Relaxed surfaces of Cr2Ge2ZrTi (P4/nmm)

Miller indices refer to the conventional cell with roughly a = 3.7 Å, c = 14.1 Å. A slab's termination, or an adsorbate's site, needn't be the most stable one. Unless it was free, the lattice is the bulk crystal's, which may come from another functional.

A (001) slab (4 Cr, 4 Ge, 2 Ti and 2 Zr atoms), relaxed in r2SCAN:
12
Lattice="3.7264 0 0 0 3.7264 0 0 0 27.0688" pbc="T T F"
Ti 2.795 2.795 7.838
Ge 0.932 0.932 7.962
Cr 2.795 0.932 9.919
Cr 0.932 2.795 9.919
Ge 0.932 0.932 11.744
Zr 2.795 2.795 12.495
Zr 0.932 0.932 14.574
Ge 2.795 2.795 15.325
Cr 2.795 0.932 17.15
Cr 0.932 2.795 17.15
Ge 2.795 2.795 19.107
Ti 0.932 0.932 19.23
